Relaxed structures: In0.1875Al0.25Ga0.5625N/Al0.5625Ga0.4375N on GaN(0001)

Each layer is strained to the substrate's lattice, and an alloy is one quasirandom cell.

A superlattice of the two layers (Al20Ga23In5N48), relaxed in r2SCAN:
96
Lattice="6.364 0 0 -3.182 5.5114 0 0 0 30.9275" pbc="T T T"
N 1.449 0.901 0.607
N 3.18 3.791 0.616
N 4.906 0.902 0.664
N -0.007 3.625 0.657
Al 0.004 1.839 1.325
In 3.169 1.832 1.33
Ga -1.584 4.615 1.289
Ga 1.575 4.605 1.289
N 1.461 4.634 3.241
N 0.004 1.881 3.271
N -1.466 4.641 3.252
N 3.177 1.742 3.428
Al 0.001 3.688 3.909
Ga 1.576 0.913 3.992
Ga 4.787 0.907 3.967
In 3.176 3.725 4.008
N 0.01 3.681 5.838
N 4.782 0.898 5.931
N 1.589 0.91 5.976
N 3.173 3.678 6.115
Ga 3.206 1.821 6.617
Ga -0.014 1.858 6.551
Ga -1.56 4.572 6.605
Ga 1.563 4.593 6.636
N -0.127 1.885 8.485
N -1.594 4.464 8.537
N 3.312 1.896 8.587
N 1.611 4.613 8.61
In 1.569 0.919 9.22
Al 4.799 0.926 9.185
Ga 0 3.657 9.23
Al 3.198 3.684 9.164
N 4.928 0.901 11.081
N 3.196 3.795 11.071
N 0.008 3.622 11.207
N 1.467 0.896 11.328
Ga 1.598 4.616 11.786
Al -0.012 1.835 11.877
In 3.228 1.849 11.854
Ga -1.578 4.587 11.85
N -0.019 1.879 13.809
N -1.47 4.619 13.804
N 1.46 4.639 13.761
N 3.186 1.737 13.952
Al 0.001 3.678 14.449
Ga 1.571 0.91 14.497
Ga 4.785 0.908 14.524
In 3.168 3.716 14.541
N 0.004 3.625 16.377
N 1.582 0.942 16.481
N 4.783 0.941 16.502
N 3.184 3.631 16.646
Al 0.005 1.838 17.07
Al 3.178 1.809 17.1
Ga -1.563 4.587 17.113
Ga 1.566 4.582 17.119
N 3.145 1.835 18.992
N 0.036 1.859 18.976
N 1.576 4.544 19.061
N -1.578 4.584 19.068
Al 1.591 0.914 19.597
Ga 4.772 0.919 19.606
Al -0.004 3.661 19.629
Al 3.183 3.655 19.595
N 1.622 0.897 21.482
N 4.739 0.899 21.548
N -0.004 3.702 21.512
N 3.182 3.664 21.503
Ga 0.008 1.828 22.116
Al 3.171 1.834 22.095
Al -1.597 4.593 22.085
Al 1.593 4.582 22.087
N 3.139 1.815 23.986
N -1.599 4.638 23.983
N 1.591 4.594 23.974
N 0.033 1.812 24.055
Al 1.596 0.916 24.629
Ga 4.758 0.918 24.633
Ga -0.007 3.682 24.611
Ga 3.181 3.67 24.614
N 1.595 0.959 26.531
N 4.764 0.961 26.595
N -0.007 3.643 26.553
N 3.182 3.635 26.565
Al 0.006 1.841 27.136
Al 3.17 1.837 27.173
Ga -1.59 4.601 27.166
Ga 1.583 4.591 27.167
N 0.037 1.87 29.023
N 3.14 1.862 29.08
N -1.587 4.598 29.121
N 1.58 4.555 29.11
Al 1.564 0.924 29.658
Ga 4.796 0.928 29.658
Al -0.005 3.664 29.679
Al 3.18 3.694 29.668

A superlattice of the two layers (Al20Ga24In4N48), relaxed in r2SCAN:
96
Lattice="6.364 0 0 -3.182 5.5114 0 0 0 30.9275" pbc="T T T"
N 3.176 1.73 0.597
N -1.466 4.628 0.611
N 1.465 4.621 0.602
N 0.004 1.878 0.737
Ga 1.607 0.908 1.33
Ga 4.756 0.904 1.302
Al 0.003 3.699 1.298
In 3.179 3.679 1.333
N 0.01 3.692 3.215
N 1.605 0.919 3.321
N 4.766 0.91 3.274
N 3.174 3.678 3.45
Ga -0.014 1.86 3.892
Ga 3.206 1.83 3.993
Ga -1.564 4.58 3.959
Ga 1.568 4.603 3.985
N -0.13 1.885 5.836
N -1.601 4.471 5.895
N 3.309 1.901 5.958
N 1.612 4.618 5.967
Al 3.195 3.69 6.534
In 1.564 0.924 6.589
Al 4.798 0.929 6.55
Ga -0.003 3.66 6.582
N 3.194 3.797 8.442
N 4.926 0.904 8.452
N 0.006 3.624 8.569
N 1.466 0.899 8.701
Al -0.014 1.838 9.25
In 3.227 1.853 9.233
Ga -1.58 4.587 9.222
Ga 1.596 4.617 9.158
N 1.459 4.635 11.136
N -0.022 1.879 11.191
N -1.474 4.614 11.178
N 3.183 1.741 11.337
Al -0.002 3.681 11.831
Ga 1.568 0.904 11.869
Ga 4.781 0.903 11.901
In 3.165 3.719 11.939
N 0.002 3.669 13.771
N 1.577 0.899 13.852
N 4.782 0.898 13.876
N 3.181 3.671 14.047
Ga 0.003 1.842 14.499
Ga 3.174 1.804 14.523
Ga -1.563 4.587 14.542
Ga 1.562 4.582 14.55
N 3.143 1.839 16.484
N 0.033 1.858 16.473
N 1.574 4.546 16.502
N -1.58 4.587 16.51
Al 1.59 0.91 17.067
Ga 4.769 0.914 17.077
Al -0.006 3.669 17.089
Al 3.181 3.664 17.057
N 1.621 0.894 18.955
N 4.737 0.897 19.022
N -0.006 3.706 18.977
N 3.18 3.668 18.971
Ga 0.006 1.831 19.587
Al 3.169 1.835 19.568
Al -1.597 4.593 19.562
Al 1.59 4.582 19.565
N 0.032 1.813 21.531
N 3.139 1.813 21.463
N -1.597 4.636 21.463
N 1.587 4.591 21.454
Al 1.594 0.915 22.11
Ga 4.76 0.918 22.115
Ga -0.008 3.68 22.104
Ga 3.18 3.669 22.091
N 1.593 0.955 24.016
N 3.183 3.633 24.042
N 4.767 0.957 24.081
N -0.006 3.639 24.053
Al 0.007 1.833 24.637
Al 3.171 1.836 24.65
Ga -1.597 4.598 24.657
Ga 1.592 4.588 24.658
N 0.039 1.856 26.536
N 3.142 1.862 26.548
N -1.597 4.593 26.619
N 1.595 4.55 26.608
Al 1.588 0.924 27.157
Ga 4.776 0.928 27.157
Al -0.003 3.666 27.158
Al 3.182 3.669 27.187
N 1.617 0.905 29.046
N -0.003 3.703 29.043
N 4.748 0.907 29.101
N 3.183 3.673 29.099
Al -1.573 4.603 29.65
Ga 0.007 1.844 29.693
Al 3.175 1.823 29.654
Al 1.572 4.594 29.651
